Relaxed structures from a DFT study of an O vacancy in amorphous In-Ga-Zn oxide (In:Ga:Zn = 2:3:1)

They can include metastable forms and reference structures, such as a clean host or a free molecule. Learned potentials proposed many of the starting structures, and made any amorphous part.

A periodic cell (Ga36In24O101Zn12), relaxed in r2SCAN:
173
Lattice="12.9229 0 0 0 12.9229 0 0 0 12.9229" pbc="T T T"
O 7.538 8.462 0.032
Zn 12.568 3.457 0.062
O 3.596 2.338 0.178
Ga 2.862 4.061 0.24
Zn 6.204 4.523 0.487
O 1.142 4.605 0.47
O 1.811 7.745 0.573
O 8.635 2.703 0.692
Zn 1.231 11.344 0.709
Ga 9.518 4.305 0.781
O 8.084 5.559 0.792
Zn 10.416 11.583 0.899
Ga 12.17 8.843 1.001
O 6.32 1.152 1.099
O 4.59 8.409 1.104
O 10.466 9.61 1.129
O 5.732 10.979 1.112
O 11.668 2.165 1.243
Ga 2.935 9.08 1.199
O 3.785 12.637 1.227
O 1.149 0.275 1.31
Ga 7.076 12.302 1.318
Ga 2.747 1.174 1.447
Zn 4.718 6.614 1.525
O 3.686 5.053 1.582
O 8.865 12.805 1.636
In 1.075 6.185 1.824
O 12.133 7.207 1.845
In 6.436 9.109 1.778
O 0.161 10.187 1.915
Ga 7.342 2.413 1.951
Ga 12.546 0.805 2.091
O 6.156 3.799 2.203
O 2.556 2.603 2.6
O 9.856 4.459 2.633
O 8.12 10.025 2.593
O 11.375 12.361 2.572
Zn 7.882 6.054 2.732
O 6.308 7.175 2.723
O 2.902 10.186 2.669
Ga 9.654 9.097 2.76
Zn 11.348 3.1 2.887
O 12.76 4.547 2.858
In 4.5 11.527 2.958
In 4.185 3.803 3.23
O 6.536 12.362 3.214
In 11.168 6.093 3.34
O 2.167 7.118 3.346
O 9.389 7.299 3.338
In 9.576 0.289 3.548
O 0.201 1.784 3.599
O 7.959 1.95 3.638
Ga 12.299 10.788 3.561
Ga 1.093 3.425 3.671
O 5.684 9.84 3.901
Zn 2.171 9.045 4.01
O 10.73 9.911 4.016
O 4.196 0.327 4.219
Zn 7.404 10.792 4.257
O 10.548 2 4.417
In 6.182 1.044 4.508
O 2.465 4.363 4.493
O 4.658 5.818 4.486
O 7.558 5.206 4.613
In 5.421 7.891 4.565
O 5.439 3.036 4.742
In 8.996 3.495 4.715
Ga 2.811 6.259 4.844
O 0.55 9.703 4.803
O 12.529 6.344 4.879
O 12.595 12.135 4.852
O 8.618 12.164 5.055
O 10.178 5.196 5.271
O 3.486 8.235 5.35
Ga 5.914 4.695 5.383
In 12.446 1.287 5.511
O 0.093 3.519 5.624
In 8.642 6.772 5.625
O 8.475 8.88 5.607
O 2.796 10.989 5.899
Ga 1.015 11.414 5.904
In 3.401 0.631 6.04
Ga 11.881 5.005 6.145
In 12.745 7.987 6.086
In 10.452 9.476 6.184
O 1.368 0.46 6.429
O 6.448 7.526 6.379
O 6.283 0.576 6.541
O 2.023 6.054 6.494
O 8.14 3.16 6.661
In 1.846 3.944 6.741
O 3.42 2.617 6.818
Ga 3.24 9.412 6.794
Ga 8.536 12.081 6.89
O 7.034 10.892 7.05
O 5.503 4.978 7.12
Ga 7.39 9.033 7.272
O 11.675 1.028 7.441
O 10.969 3.807 7.431
O 1.542 8.589 7.416
O 10.085 11.185 7.362
O 12.36 6.234 7.479
O 0.116 11.014 7.517
Ga 7.208 1.782 7.623
O 8.716 6.016 7.634
Ga 5.477 11.802 7.731
Ga 9.21 4.237 7.777
O 4.581 10.113 7.905
O 3.842 12.835 7.95
O 8.658 0.665 8.011
Ga 5.621 6.628 7.969
Ga 2.285 6.708 8.246
O 3.964 7.52 8.164
O 9.072 8.924 8.167
O 0.882 2.713 8.337
Ga 12.098 12.38 8.314
Zn 1.914 1.028 8.364
In 4.421 3.597 8.438
Ga 11.972 2.659 8.486
Ga 0.465 9.547 8.625
O 2.601 4.812 8.703
O 6.285 2.713 8.885
O 6.619 8.028 8.886
Ga 9.817 10.445 9.207
O 6.04 12.757 9.208
Ga 12.384 6.08 9.292
O 11.691 9.487 9.337
In 8.879 7.245 9.395
O 0.652 12.879 9.48
Ga 9.675 0.725 9.613
O 9.034 3.83 9.559
O 5.396 5.378 9.642
O 10.811 12.153 9.641
O 3.348 2.089 9.654
O 1.023 7.077 9.671
In 4.78 8.978 9.681
Ga 4.343 0.499 9.809
O 12.428 4.347 9.879
O 8.21 11.216 9.871
O 11.081 1.94 9.997
O 1.688 9.858 9.955
O 10.895 6.813 10.106
In 1.634 3.548 10.234
In 7.1 4.118 10.264
Ga 1.591 11.602 10.57
Zn 10.63 3.927 10.689
O 3.296 12.167 10.709
Ga 7.167 12.657 10.714
O 7.976 6.058 10.85
Ga 11.253 8.487 10.845
O 9.504 9.07 10.79
O 8.403 1.128 10.86
O 3.664 7.66 10.914
Ga 4.372 5.975 11.089
O 5.628 10.196 11.099
In 12.383 0.635 11.388
O 3.129 4.668 11.444
O 5.414 0.412 11.5
In 1.703 8.303 11.453
In 7.723 9.989 11.559
O 0.63 2.361 11.657
O 6.137 3.338 11.926
O 0.416 11.784 11.923
O 12.537 8.599 12.107
Ga 7.412 6.762 12.413
In 4.416 11.442 12.391
O 7.646 11.899 12.423
O 10.853 4.385 12.512
O 5.607 6.151 12.533
O 10.764 12.916 12.485
Ga 5.321 1.836 12.604
Zn 9.203 1.031 12.75
O 2.632 10.215 12.673

A periodic cell (Ga36In24O101Zn12), relaxed in HSE06:
173
Lattice="12.9229 0 0 0 12.9229 0 0 0 12.9229" pbc="T T T"
Zn 12.574 3.512 0.067
O 7.447 8.419 0.082
O 3.605 2.348 0.184
Ga 2.857 4.065 0.261
Zn 6.235 4.495 0.465
O 1.152 4.645 0.495
O 1.749 7.806 0.569
O 8.65 2.724 0.715
Zn 1.259 11.377 0.713
Ga 9.519 4.327 0.803
O 8.074 5.556 0.812
Zn 10.444 11.618 0.874
Ga 12.179 8.853 0.97
O 6.351 1.139 1.056
O 4.548 8.398 1.121
O 10.48 9.64 1.087
O 5.714 10.981 1.114
Ga 2.919 9.109 1.179
O 3.791 12.651 1.209
O 1.163 0.295 1.346
O 11.713 2.201 1.258
Ga 7.084 12.292 1.299
Ga 2.759 1.186 1.441
Zn 4.729 6.605 1.524
O 3.675 5.057 1.599
O 8.872 12.82 1.614
In 1.072 6.222 1.83
O 12.137 7.229 1.839
In 6.385 9.104 1.783
Ga 7.338 2.395 1.942
O 0.15 10.213 1.886
Ga 12.562 0.835 2.111
O 6.115 3.748 2.172
O 8.095 10.013 2.542
O 2.57 2.604 2.606
O 9.891 4.483 2.642
O 11.381 12.397 2.56
Zn 7.88 6.134 2.731
Ga 9.644 9.112 2.689
O 2.897 10.198 2.667
O 6.272 7.194 2.76
Zn 11.375 3.134 2.896
O 12.786 4.581 2.887
In 4.502 11.541 2.921
In 4.186 3.804 3.225
O 6.523 12.403 3.184
In 11.17 6.133 3.333
O 9.406 7.326 3.279
O 2.153 7.119 3.364
In 9.571 0.305 3.525
Ga 12.287 10.817 3.525
O 0.218 1.802 3.624
O 7.96 1.973 3.631
Ga 1.109 3.44 3.674
O 5.666 9.853 3.888
O 10.722 9.923 3.947
Zn 2.154 9.05 4.003
Zn 7.384 10.822 4.174
O 4.232 0.278 4.269
O 10.546 2.007 4.396
In 6.18 1.07 4.509
O 2.487 4.355 4.505
O 4.647 5.847 4.507
O 7.561 5.221 4.605
In 5.395 7.924 4.596
O 5.434 3.053 4.743
In 9.013 3.519 4.688
O 0.53 9.732 4.79
O 12.567 12.152 4.845
Ga 2.8 6.26 4.856
O 12.498 6.41 4.881
O 8.682 12.071 4.966
O 10.183 5.216 5.273
Ga 5.912 4.721 5.364
O 3.453 8.262 5.378
In 12.435 1.304 5.511
O 0.105 3.548 5.628
O 8.48 8.803 5.632
In 8.647 6.739 5.658
Ga 0.929 11.373 5.917
In 3.318 0.454 6.029
O 2.726 11.004 5.985
Ga 11.905 5.041 6.131
In 12.643 8.044 6.103
In 10.392 9.593 6.077
O 6.722 0.576 6.442
O 6.414 7.522 6.389
O 1.319 0.432 6.481
O 2.036 6.018 6.508
O 8.221 3.239 6.648
In 1.872 3.915 6.723
O 3.358 2.495 6.846
Ga 3.144 9.391 6.845
Ga 8.345 12.212 6.79
O 6.95 10.835 7.041
O 5.5 4.948 7.11
Ga 7.405 8.997 7.285
O 9.882 11.224 7.256
O 11.708 1.113 7.444
O 1.442 8.614 7.442
O 11.009 3.876 7.45
O 12.37 6.273 7.462
O 0.023 11.036 7.538
Ga 7.355 1.865 7.607
O 8.718 6.042 7.659
Ga 9.26 4.291 7.791
Ga 5.451 11.601 7.867
O 4.044 12.833 7.873
Ga 5.59 6.598 7.962
O 4.45 10.031 8.022
O 8.727 0.704 8.052
O 3.931 7.464 8.19
O 9.034 8.932 8.235
Ga 2.277 6.647 8.26
Ga 12.214 12.517 8.339
Zn 1.984 1.138 8.362
O 0.894 2.764 8.356
In 4.434 3.536 8.395
Ga 11.99 2.728 8.514
Ga 0.342 9.575 8.65
O 2.639 4.764 8.697
O 6.307 2.687 8.84
O 6.585 7.975 8.891
Ga 9.838 10.537 9.031
Ga 12.378 6.079 9.265
O 6.102 12.62 9.256
In 8.84 7.234 9.441
O 11.553 9.499 9.377
O 0.746 0.01 9.484
O 9.031 3.812 9.548
Ga 9.731 0.745 9.623
O 3.406 2.033 9.636
O 5.378 5.332 9.639
O 10.862 12.183 9.55
O 1.04 7.01 9.682
In 4.785 8.882 9.74
Ga 4.421 0.46 9.794
O 12.426 4.354 9.876
O 11.127 1.958 10.017
O 1.552 9.853 9.99
O 8.341 11.145 9.965
O 10.893 6.771 10.065
In 1.643 3.583 10.236
In 7.086 4.092 10.244
Ga 1.631 11.609 10.567
O 3.366 12.08 10.621
Zn 10.615 3.981 10.693
Ga 7.246 12.594 10.736
O 8.452 1.077 10.888
O 7.937 5.987 10.86
O 3.627 7.613 10.941
Ga 11.14 8.438 10.868
O 9.344 8.694 11.002
Ga 4.37 5.933 11.09
O 5.659 10.126 11.106
In 12.439 0.699 11.414
In 1.652 8.269 11.433
O 5.425 0.395 11.495
O 3.113 4.648 11.457
In 7.748 9.912 11.589
O 0.667 2.417 11.671
O 6.151 3.307 11.907
O 0.488 11.876 11.924
O 12.487 8.58 12.071
Ga 7.411 6.742 12.41
In 4.453 11.422 12.359
O 7.637 11.822 12.433
O 10.815 0.039 12.473
O 10.842 4.402 12.523
O 5.596 6.12 12.537
Ga 5.319 1.82 12.592
O 2.654 10.251 12.663
Zn 9.246 1.068 12.762
